Relaxed structures from a DFT study of these cases:
- an O vacancy with added N near the interface of amorphous Al2O3 on amorphous In3GaZn2O8
- an O vacancy near the interface of amorphous Al2O3 on amorphous In3GaZn2O8

They can include metastable forms and reference structures, such as a clean host or a free molecule. Learned potentials proposed many of the starting structures, and made any amorphous part.

A periodic cell (Al52Ga10In30NO157Zn20, charge +1), relaxed in r2SCAN:
270
Lattice="11 0 0 0 11 0 0 0 26.1985" pbc="T T T"
O 7.549 9.488 0.231
O 0.336 10.084 0.215
In 8.232 3.525 0.424
O 5.538 7.177 0.614
In 2.568 3.742 0.663
Zn 6.951 0.245 0.816
Zn 3.603 0.336 0.771
O 9.243 5.179 1.017
Ga 5.735 5.289 1.048
O 5.992 3.192 1.143
In 3.462 7.458 1.097
O 1.313 7.746 1.15
In 9.398 9.113 1.083
O 3.862 5.22 1.424
In 0.098 6.038 1.424
Zn 0.045 2.413 1.641
O 9.177 2.231 1.719
O 3.27 9.672 1.733
O 3.288 2.025 1.919
Zn 1.335 9.725 1.972
O 1.048 3.963 2.279
O 5.851 0.106 2.421
O 9.448 7.493 2.405
O 0.861 0.794 2.588
O 8.85 10.513 2.584
O 6.536 5.641 2.748
Zn 8.47 5.722 2.726
In 5.341 2.116 2.782
O 3.92 7.258 3.166
Zn 4.114 5.172 3.435
Ga 10.32 0.091 3.522
Ga 2.341 1.548 3.497
Zn 8.857 2.707 3.549
O 0.559 6.503 3.613
O 0.239 9.437 3.648
In 4.269 9.442 3.571
O 7.151 1.951 3.958
O 9.432 4.486 4.024
Ga 10.187 7.732 4.123
O 4.709 3.504 4.189
O 6.135 8.923 4.232
In 7.253 10.695 4.16
O 3.533 0.35 4.279
In 0.635 4.425 4.313
Zn 2.298 7.111 4.29
O 10.021 1.484 4.636
In 6.414 6.877 4.569
O 2.645 5.277 4.834
O 1.755 2.567 4.929
O 8.537 7.114 5.011
O 2.913 8.71 5.227
Zn 1.158 9.504 5.403
In 6.267 2.862 5.637
O 8.809 10.149 5.604
O 6.845 4.973 5.677
O 10.829 8.089 5.913
Zn 4.294 0.478 6.042
O 6.326 0.506 6.01
In 8.946 4.945 6.077
O 5.131 6.885 6.245
In 3.056 3.915 6.267
O 0.106 4.831 6.303
In 9.123 1.025 6.503
Zn 1.129 1.611 6.572
O 4.432 2.362 6.604
O 8.071 2.928 6.791
In 8.864 8.374 6.847
O 1.109 10.664 6.904
Zn 0.361 6.545 7.068
In 3.858 8.207 7.098
Zn 5.846 5.445 7.305
O 10.542 2.075 7.497
O 4.304 10.254 7.59
O 9.328 6.372 7.682
O 2.048 2.875 7.848
O 1.749 7.722 7.872
O 7.139 8.719 7.956
In 6.423 10.743 8.011
O 4.137 4.7 8.065
Ga 0.872 9.428 8.224
O 8.343 0.529 8.437
In 3.967 2.472 8.68
O 10.128 9.081 8.809
In 7.765 2.736 8.897
O 6.781 4.796 8.93
O 5.92 1.689 8.961
In 0.278 2.975 9.165
O 4.358 7.956 9.185
Zn 8.603 5.543 9.289
Zn 2.219 7.47 9.818
In 6.533 8.077 9.835
O 1.776 9.561 9.842
In 3.915 10.037 9.795
O 3.202 0.984 9.904
O 9.384 3.81 9.861
In 4.774 5.2 10.025
O 6.048 10.104 10.231
In 9.184 0.036 10.271
O 10.834 1.22 10.339
Ga 10.093 7.996 10.354
O 8.448 7.132 10.457
Zn 1.486 0.371 10.62
O 4.442 3.248 10.681
O 1.431 3.712 10.723
O 0.471 6.864 10.681
O 7.895 1.637 10.939
Zn 5.885 1.776 10.958
O 3.156 6.298 11.052
O 5.946 6.493 11.139
Ga 2.864 2.783 11.613
O 9.723 9.413 11.568
O 3.732 9.46 11.925
In 9.077 2.958 12.019
In 1.415 5.431 11.994
Zn 7.765 6.335 12.184
O 2.113 1.219 12.286
In 4.478 7.447 12.305
O 7.56 4.439 12.413
Zn 5.605 10.297 12.402
O 5.242 1.133 12.622
O 6.282 8.54 12.698
O 2.872 4.118 12.861
O 10.17 4.403 13.092
O 10.03 1.373 13.224
Ga 9.906 8.842 13.327
Ga 0.829 1.346 13.558
O 0.653 8.335 13.634
In 2.501 9.494 13.595
O 8.668 7.393 13.687
O 3.381 7.559 13.993
Al 7.32 4.123 14.143
O 1.097 5.663 14.102
Ga 5.883 1.767 14.211
O 7.68 2.317 14.293
O 5.565 3.633 14.267
Zn 3.821 4.336 14.414
N 9.391 4.518 14.483
In 7.083 8.651 14.585
O 1.292 10.883 14.558
O 1.095 2.759 14.658
Al 0.204 4.257 14.662
O 6.39 10.627 14.668
O 9.395 9.902 14.774
Al 0.822 7.151 14.948
In 9.129 1.071 15.149
O 7.106 5.674 15.122
Al 8.886 6.125 15.394
O 3.115 9.423 15.691
O 4.029 5.787 15.847
O 10.243 7.303 15.775
Al 3.659 7.675 15.834
O 5.608 7.721 15.913
O 5.262 1.54 16.011
Al 1.841 10.51 16.25
O 3.035 3.537 16.3
Al 5.751 5.879 16.304
O 1.949 6.983 16.259
Al 9.774 8.967 16.29
Al 6.191 0.078 16.357
Al 1.304 2.626 16.473
O 0.63 4.397 16.511
O 10.408 2.12 16.599
Al 2.383 5.244 16.617
O 8.068 8.51 16.573
O 7.892 0.414 16.804
O 2.087 1.122 16.864
O 0.291 9.738 16.923
Al 4.582 2.891 16.951
O 8.844 5.122 17.004
O 5.75 4.224 17.162
Al 9.723 3.6 17.302
O 5.52 9.838 17.398
Al 6.549 8.271 17.47
O 8.051 2.924 17.806
Al 7.321 4.551 17.95
O 6.666 6.43 17.878
O 3.879 7.749 17.862
O 2.605 10.259 18.21
Al 7.921 1.28 18.342
Al 4.098 9.407 18.333
O 2.441 5.322 18.384
O 4.196 2.102 18.468
Al 2.547 1.163 18.69
O 1.414 2.682 18.654
Al 0.846 9.666 18.661
Al 2.683 6.982 18.908
O 6.463 0.649 19.128
O 10.226 3.595 19.072
Al 1.145 4.417 19.238
O 1.32 8.039 19.156
O 6.818 8.551 19.23
O 10.165 9.168 19.279
O 9.337 0.96 19.36
O 0.822 0.302 19.494
Al 10.888 1.918 19.464
O 0.051 5.796 19.473
Al 7.223 6.811 19.645
O 7.576 4.825 19.729
Al 10.665 7.503 19.908
Al 5.078 1.608 19.958
Al 9.436 5.092 19.979
O 8.939 6.869 20.003
O 4.523 9.403 20.123
Al 6.367 10.025 20.26
Al 9.461 10.421 20.255
O 3.328 0.947 20.394
O 3.419 6.789 20.509
O 5.926 6.407 20.822
O 1.866 4.334 20.931
O 5.938 2.893 20.954
O 7.952 10.266 21.048
O 0.456 1.993 21.198
Al 6.094 4.679 21.334
Al 4.817 7.801 21.257
Al 0.961 0.267 21.431
O 5.555 0.422 21.355
O 2.063 9.873 21.516
Al 3.783 10.539 21.458
O 9.841 4.653 21.631
O 0.13 7.485 21.629
Al 2.947 5.558 21.668
O 10.409 10.492 21.712
O 6.155 8.816 21.937
Al 1.359 3.125 22.128
O 4.355 4.614 22.211
Al 6.505 1.712 22.305
Al 1.682 8.215 22.383
Al 0.088 5.809 22.542
O 3.604 8.281 22.556
Al 7.53 9.612 22.636
O 8.165 2.327 22.695
O 7.168 4.895 22.815
O 1.86 6.346 22.805
O 2.762 2.457 23.014
Al 8.808 4.136 22.988
O 3.968 10.94 23.272
O 1.009 0.503 23.383
O 0.617 4.086 23.353
O 8.961 8.941 23.442
Al 10.429 10.048 23.404
O 6.992 0.109 23.541
Al 4.136 3.441 23.531
O 5.578 2.425 23.681
O 9.763 5.923 23.748
Al 2.643 0.888 23.87
O 0.733 8.876 23.852
O 4.963 6.437 24.072
Al 6.521 5.784 24.236
Al 4.104 7.911 24.198
Al 8.554 1.554 24.27
Al 5.388 10.808 24.341
Al 9.201 7.422 24.406
O 9.832 0.353 24.557
O 9.331 3.381 24.612
O 7.51 7.149 24.829
O 5.345 9.104 24.803
Al 0.061 3.856 24.992
O 3.994 3.398 25.309
O 2.777 8.048 25.333
Al 0.521 0.617 25.37
O 2.336 0.603 25.539
O 7.448 1.793 25.649
Al 5.67 2.584 25.591
O 6.577 4.63 25.578
Al 0.988 8.435 25.619
O 5.166 0.77 25.82
O 10.232 7.796 25.778
Al 6.507 8.233 25.828
O 0.454 2.337 25.875
O 1.011 4.964 25.982

A periodic cell (Al52Ga10In30NO157Zn20, charge -1), relaxed in r2SCAN:
270
Lattice="11 0 0 0 11 0 0 0 26.1985" pbc="T T T"
O 7.541 9.47 0.243
O 0.328 10.063 0.204
In 8.248 3.517 0.384
In 2.558 3.741 0.643
O 5.55 7.167 0.638
Zn 6.925 0.233 0.798
Zn 3.59 0.332 0.763
O 9.222 5.178 1.022
O 5.97 3.187 1.146
Ga 5.737 5.273 1.051
In 3.466 7.45 1.1
In 9.395 9.094 1.078
O 1.309 7.728 1.151
O 3.858 5.213 1.419
In 0.09 6.02 1.411
Zn 0.048 2.401 1.621
O 9.178 2.235 1.706
O 3.274 9.669 1.738
O 3.294 2.022 1.914
Zn 1.337 9.706 1.957
O 1.041 3.963 2.26
O 5.861 0.098 2.428
O 9.457 7.482 2.413
O 0.868 0.78 2.569
O 8.869 10.498 2.584
Zn 8.469 5.711 2.737
In 5.345 2.108 2.79
O 6.531 5.627 2.763
O 3.925 7.257 3.162
Zn 4.144 5.177 3.428
Ga 10.338 0.071 3.525
Ga 2.349 1.526 3.481
Zn 8.874 2.708 3.537
O 0.582 6.494 3.609
O 0.267 9.425 3.647
In 4.287 9.437 3.574
O 7.167 1.949 3.946
O 9.452 4.483 4.024
Ga 10.209 7.718 4.129
O 4.73 3.509 4.2
O 6.162 8.906 4.209
In 7.279 10.684 4.16
O 3.552 0.348 4.282
In 0.664 4.418 4.31
Zn 2.317 7.105 4.306
O 10.044 1.484 4.613
In 6.446 6.873 4.593
O 2.675 5.269 4.827
O 1.779 2.562 4.895
O 8.562 7.117 5.02
O 2.954 8.698 5.239
Zn 1.194 9.48 5.404
In 6.318 2.857 5.639
O 8.859 10.145 5.593
O 6.878 4.975 5.686
O 10.868 8.075 5.907
O 6.353 0.467 5.99
Zn 4.323 0.472 6.056
In 8.985 4.943 6.088
In 3.138 3.886 6.228
O 0.143 4.839 6.296
O 5.16 6.889 6.265
In 9.192 1.024 6.502
Zn 1.186 1.59 6.553
O 4.511 2.353 6.61
O 8.127 2.92 6.762
In 8.908 8.384 6.874
O 1.149 10.652 6.892
Zn 0.404 6.549 7.084
In 3.903 8.216 7.14
Zn 5.892 5.456 7.33
O 10.612 2.075 7.489
O 4.322 10.255 7.602
O 9.382 6.384 7.668
O 2.136 2.822 7.771
O 1.805 7.731 7.883
O 7.183 8.697 7.997
In 6.462 10.723 8.004
O 4.188 4.695 8.07
Ga 0.945 9.445 8.243
O 8.396 0.517 8.405
In 4.02 2.504 8.709
O 10.194 9.089 8.79
O 5.98 1.684 8.909
In 7.809 2.751 8.882
O 6.847 4.798 8.921
In 0.383 2.996 9.154
O 4.412 7.979 9.243
Zn 8.661 5.564 9.283
O 9.452 3.821 9.758
Zn 2.259 7.463 9.846
In 6.588 8.132 9.947
O 1.836 9.59 9.861
In 3.981 10.044 9.869
O 3.305 1.003 9.963
In 4.809 5.188 10.052
In 9.284 0.062 10.221
O 6.104 10.187 10.181
O 10.927 1.251 10.311
O 1.833 3.742 10.435
O 8.51 7.166 10.431
Ga 10.161 8.02 10.364
O 0.516 6.856 10.647
Zn 1.568 0.405 10.679
O 4.635 3.221 10.708
Zn 5.96 1.542 10.909
O 7.972 1.647 10.898
O 3.192 6.285 11.069
O 6.023 6.445 11.163
O 9.873 9.493 11.525
Ga 3.023 2.788 11.603
In 1.398 5.282 11.926
In 9.171 2.917 12.004
O 3.743 9.498 12.005
Zn 7.884 6.359 12.187
O 2.148 1.312 12.312
In 4.5 7.432 12.307
O 10.847 3.923 12.51
O 5.294 1.2 12.675
O 7.965 4.535 12.696
O 6.259 8.536 12.661
Zn 5.508 10.308 12.828
O 2.962 4.116 12.875
O 10.064 1.309 13.273
Ga 9.932 8.974 13.32
O 8.718 7.577 13.488
Ga 0.875 1.442 13.597
In 2.459 9.419 13.643
O 0.621 8.346 13.747
O 3.414 7.509 14.008
O 0.862 5.633 14.052
Ga 5.916 2.031 14.172
O 7.739 2.302 14.306
Al 10.912 4.174 14.267
O 5.746 3.867 14.352
Al 7.639 4.172 14.419
Zn 3.901 4.441 14.421
O 1.343 10.929 14.546
In 7.132 8.444 14.592
O 6.331 10.391 14.671
O 0.972 2.839 14.77
O 9.422 9.924 14.836
Al 0.712 7.063 14.982
In 9.201 1.084 15.22
N 9.409 4.295 15.305
O 7.278 5.773 15.396
O 3.077 9.38 15.717
O 5.283 1.559 15.912
O 4.058 5.781 15.915
O 10.185 7.259 15.91
Al 3.639 7.636 15.859
O 5.601 7.708 15.96
Al 8.972 5.937 16.053
O 1.923 6.89 16.221
Al 1.833 10.523 16.243
Al 6.16 0.044 16.273
O 3.059 3.526 16.271
Al 9.752 8.97 16.331
Al 5.769 5.879 16.418
Al 1.261 2.626 16.538
O 8.061 8.509 16.648
Al 2.4 5.192 16.687
O 7.836 0.404 16.773
O 2.129 1.13 16.847
O 10.445 1.987 16.773
Al 4.581 2.864 16.935
O 0.297 9.732 16.922
O 0.716 4.333 17.015
Al 9.73 3.621 17.171
O 5.73 4.205 17.248
O 5.492 9.872 17.415
Al 6.524 8.3 17.506
O 8.869 5.236 17.709
O 8.015 2.905 17.776
O 3.841 7.767 17.872
O 6.574 6.454 17.996
Al 7.247 4.46 18.147
O 2.59 10.268 18.23
Al 7.911 1.256 18.315
Al 4.079 9.417 18.349
O 4.229 2.039 18.436
O 2.558 5.317 18.447
Al 2.568 1.146 18.681
O 1.454 2.583 18.744
Al 0.826 9.643 18.655
Al 2.682 6.978 18.941
Al 1.068 4.391 19.005
O 10.218 3.528 19.081
O 6.475 0.646 19.173
O 1.313 8.035 19.166
O 10.126 9.126 19.247
O 6.808 8.59 19.266
O 9.302 0.916 19.356
Al 10.868 1.884 19.432
O 0.047 5.804 19.422
O 0.762 0.229 19.524
Al 7.188 6.852 19.703
Al 9.421 5.069 19.827
O 7.441 4.765 19.895
Al 10.635 7.474 19.892
Al 5.071 1.59 19.958
O 8.9 6.844 20.031
O 4.512 9.404 20.148
Al 9.451 10.388 20.244
Al 6.363 10.05 20.282
O 3.336 0.93 20.39
O 3.401 6.825 20.547
O 1.81 4.336 20.873
O 5.906 6.449 20.893
O 5.875 2.879 20.972
O 7.95 10.248 21.076
O 0.415 1.933 21.213
Al 6.114 4.685 21.309
Al 4.793 7.817 21.297
Al 0.923 0.226 21.408
O 5.546 0.413 21.386
O 2.058 9.868 21.545
Al 3.77 10.538 21.469
O 9.801 4.668 21.558
Al 2.905 5.521 21.617
O 0.114 7.479 21.61
O 10.392 10.429 21.717
Al 1.333 3.12 22.047
O 6.125 8.835 21.999
O 4.327 4.615 22.208
Al 6.476 1.728 22.292
Al 1.669 8.178 22.375
Al 0.062 5.778 22.46
O 3.582 8.282 22.594
O 8.142 2.309 22.676
Al 7.529 9.604 22.656
O 7.153 4.871 22.828
O 1.836 6.317 22.779
Al 8.806 4.125 22.932
O 2.721 2.435 22.993
O 0.581 4.051 23.301
O 3.95 10.937 23.289
O 0.969 0.444 23.428
Al 10.43 10.026 23.413
Al 4.103 3.423 23.501
O 8.953 8.922 23.468
O 7.003 0.104 23.578
O 5.553 2.412 23.684
O 9.77 5.901 23.72
Al 2.608 0.876 23.864
O 0.716 8.826 23.856
O 4.963 6.437 24.122
Al 8.502 1.508 24.244
Al 6.516 5.764 24.234
Al 4.098 7.907 24.215
Al 5.378 10.803 24.341
Al 9.209 7.39 24.396
O 9.794 0.329 24.566
O 9.309 3.375 24.585
O 7.516 7.122 24.838
O 5.333 9.103 24.831
Al 0.044 3.843 24.942
O 3.972 3.393 25.291
Al 0.497 0.606 25.352
O 2.773 8.039 25.351
O 2.32 0.618 25.547
O 7.43 1.79 25.648
Al 5.654 2.59 25.586
O 6.566 4.611 25.581
Al 0.979 8.407 25.615
O 5.159 0.765 25.826
O 10.226 7.758 25.788
Al 6.506 8.211 25.826
O 0.425 2.328 25.854
O 0.991 4.945 25.955

A periodic cell (Al52Ga10In30NO157Zn20, net moment 1 μB), relaxed in r2SCAN:
270
Lattice="11 0 0 0 11 0 0 0 26.1985" pbc="T T T"
O 7.543 9.473 0.242
O 0.329 10.064 0.204
In 8.242 3.517 0.395
In 2.558 3.746 0.639
O 5.548 7.166 0.629
Zn 6.932 0.234 0.804
Zn 3.591 0.336 0.764
O 9.226 5.179 1.014
Ga 5.736 5.275 1.048
O 5.976 3.186 1.149
In 3.468 7.453 1.099
In 9.397 9.099 1.076
O 1.314 7.729 1.152
O 3.858 5.216 1.417
In 0.092 6.024 1.41
Zn 0.05 2.416 1.619
O 9.181 2.236 1.709
O 3.273 9.673 1.735
O 3.295 2.03 1.909
Zn 1.337 9.708 1.954
O 1.04 3.977 2.26
O 5.859 0.103 2.431
O 9.452 7.487 2.411
O 0.866 0.787 2.562
O 8.863 10.507 2.579
Zn 8.464 5.721 2.723
In 5.338 2.113 2.793
O 6.528 5.63 2.76
O 3.936 7.262 3.162
Zn 4.136 5.183 3.42
Ga 10.335 0.087 3.511
Ga 2.346 1.532 3.47
Zn 8.876 2.719 3.536
O 0.579 6.506 3.614
O 0.256 9.434 3.638
In 4.292 9.451 3.564
O 7.166 1.96 3.943
O 9.447 4.496 4.018
Ga 10.204 7.729 4.122
O 4.718 3.517 4.206
O 6.159 8.917 4.215
In 7.277 10.692 4.152
O 3.557 0.365 4.275
In 0.657 4.431 4.311
Zn 2.32 7.117 4.294
O 10.044 1.492 4.614
In 6.43 6.882 4.58
O 2.667 5.282 4.825
O 1.775 2.571 4.881
O 8.554 7.123 5.018
O 2.959 8.712 5.227
Zn 1.192 9.485 5.38
In 6.324 2.869 5.633
O 8.851 10.152 5.588
O 6.865 4.985 5.686
O 10.861 8.089 5.905
Zn 4.325 0.487 6.047
O 6.359 0.481 5.992
In 8.972 4.98 6.069
In 3.152 3.878 6.19
O 0.123 4.835 6.305
O 5.168 6.918 6.275
In 9.166 1.031 6.487
Zn 1.181 1.585 6.52
O 4.524 2.361 6.613
O 8.139 2.941 6.761
In 8.894 8.398 6.857
O 1.188 10.652 6.869
Zn 0.404 6.556 7.069
In 3.897 8.245 7.127
Zn 5.877 5.467 7.323
O 10.621 1.982 7.522
O 4.311 10.289 7.616
O 2.13 2.83 7.733
O 9.376 6.413 7.665
O 1.798 7.747 7.874
O 7.177 8.725 7.995
In 6.445 10.746 8.008
O 4.185 4.702 8.073
Ga 0.939 9.457 8.217
O 8.371 0.543 8.406
In 4.004 2.529 8.698
O 10.187 9.139 8.799
O 5.962 1.699 8.92
In 7.797 2.765 8.867
O 6.843 4.815 8.925
In 0.384 3.009 9.107
O 4.387 8.012 9.239
Zn 8.656 5.589 9.266
O 9.453 3.844 9.741
Zn 2.293 7.488 9.821
O 1.821 9.635 9.84
In 6.571 8.14 9.915
In 3.958 10.094 9.866
O 3.257 1.065 9.997
In 4.829 5.19 10.048
In 9.271 0.067 10.2
O 6.083 10.186 10.207
O 10.858 1.336 10.4
O 1.828 3.729 10.395
O 8.519 7.189 10.428
Ga 10.173 8.045 10.354
O 0.543 6.893 10.631
Zn 1.494 0.413 10.664
O 4.634 3.234 10.716
Zn 5.964 1.635 10.921
O 7.966 1.677 10.908
O 3.217 6.29 11.053
O 6.035 6.467 11.166
O 9.872 9.508 11.536
Ga 2.996 2.726 11.555
In 9.254 2.943 11.906
In 1.437 5.299 11.857
O 3.738 9.492 11.991
Zn 7.893 6.401 12.173
O 2.11 1.261 12.316
In 4.505 7.442 12.305
O 10.855 4.004 12.486
O 5.314 1.19 12.669
O 7.993 4.551 12.694
O 6.261 8.549 12.693
Zn 5.529 10.312 12.729
O 2.895 4.054 12.83
O 10.031 1.394 13.337
Ga 9.938 8.958 13.322
O 8.708 7.57 13.52
Ga 0.862 1.391 13.619
In 2.466 9.42 13.637
O 0.625 8.332 13.737
O 3.417 7.507 14.003
O 1.003 5.629 14.056
Ga 5.889 1.93 14.223
O 5.566 3.79 14.212
Al 0.075 4.164 14.214
Al 7.302 4.176 14.253
Zn 3.742 4.392 14.422
O 7.691 2.428 14.491
In 7.157 8.554 14.589
O 1.319 10.889 14.568
O 6.354 10.502 14.665
O 1.033 2.8 14.77
O 9.4 9.917 14.838
Al 0.744 7.057 14.975
In 9.18 1.101 15.258
N 9.69 4.386 15.413
O 7.305 5.581 15.409
O 3.104 9.374 15.709
Al 3.652 7.623 15.846
O 4.052 5.758 15.896
O 10.217 7.257 15.902
O 5.649 7.656 15.92
O 5.254 1.549 15.962
Al 8.97 5.981 16.09
O 1.934 6.903 16.239
Al 6.159 0.049 16.314
O 3.035 3.525 16.296
Al 9.776 8.961 16.329
Al 1.853 10.501 16.262
Al 5.756 5.839 16.42
Al 1.26 2.608 16.56
O 8.088 8.425 16.633
Al 2.386 5.201 16.696
O 7.846 0.379 16.8
O 10.447 1.984 16.789
O 2.132 1.113 16.861
O 0.305 9.721 16.93
Al 4.545 2.853 16.975
O 0.687 4.335 16.99
O 5.72 4.173 17.246
Al 9.752 3.603 17.265
O 5.505 9.823 17.39
Al 6.534 8.258 17.496
O 8.868 5.224 17.717
O 8.031 2.892 17.786
O 3.869 7.738 17.863
O 6.58 6.417 17.98
Al 7.243 4.443 18.148
O 2.602 10.239 18.221
Al 7.912 1.243 18.342
Al 4.095 9.39 18.348
O 4.206 2.029 18.47
O 2.545 5.306 18.451
Al 2.549 1.119 18.707
O 1.448 2.589 18.727
Al 0.836 9.629 18.664
Al 2.694 6.97 18.942
O 10.22 3.518 19.113
Al 1.084 4.386 19.07
O 6.46 0.624 19.16
O 1.319 8.017 19.165
O 6.811 8.563 19.251
O 10.138 9.12 19.256
O 9.311 0.904 19.367
O 0.043 5.79 19.434
O 0.793 0.233 19.514
Al 10.874 1.869 19.45
Al 7.189 6.83 19.708
O 7.446 4.751 19.895
Al 9.415 5.066 19.858
Al 10.64 7.465 19.903
Al 5.061 1.567 19.98
O 8.901 6.839 20.034
O 4.516 9.382 20.141
Al 6.36 10.018 20.289
Al 9.451 10.372 20.255
O 3.323 0.905 20.412
O 3.406 6.806 20.547
O 1.818 4.322 20.88
O 5.905 6.426 20.886
O 5.883 2.856 20.978
O 7.949 10.234 21.073
O 0.429 1.928 21.212
Al 6.111 4.663 21.319
Al 4.798 7.794 21.302
Al 0.939 0.22 21.423
O 5.546 0.389 21.384
O 2.052 9.842 21.534
Al 3.768 10.503 21.482
O 9.802 4.663 21.575
Al 2.912 5.513 21.629
O 0.113 7.468 21.618
O 10.399 10.429 21.717
O 6.136 8.816 21.979
Al 1.338 3.109 22.066
O 4.332 4.599 22.206
Al 6.484 1.7 22.306
Al 1.667 8.172 22.38
Al 0.063 5.774 22.481
O 3.59 8.286 22.587
O 8.147 2.301 22.68
Al 7.528 9.595 22.661
O 7.153 4.864 22.83
O 1.842 6.313 22.782
Al 8.802 4.115 22.942
O 2.729 2.433 23
O 0.586 4.051 23.307
O 3.95 10.927 23.293
O 0.982 0.442 23.416
Al 10.43 10.023 23.414
Al 4.112 3.416 23.509
O 8.955 8.919 23.468
O 6.995 0.097 23.568
O 5.556 2.4 23.689
O 9.773 5.895 23.736
Al 2.616 0.874 23.869
O 0.718 8.825 23.857
O 4.964 6.435 24.099
Al 6.517 5.764 24.235
Al 4.101 7.905 24.213
Al 8.523 1.524 24.256
Al 5.379 10.801 24.348
Al 9.21 7.388 24.403
O 9.805 0.332 24.564
O 9.311 3.368 24.589
O 7.515 7.122 24.836
O 5.34 9.098 24.824
Al 0.044 3.848 24.949
O 3.978 3.391 25.296
O 2.775 8.038 25.347
Al 0.501 0.607 25.358
O 2.32 0.616 25.547
Al 5.657 2.584 25.59
O 6.565 4.611 25.581
Al 0.982 8.406 25.617
O 7.435 1.787 25.65
O 5.161 0.762 25.831
O 10.229 7.759 25.791
Al 6.51 8.213 25.827
O 0.43 2.332 25.854
O 0.994 4.951 25.954
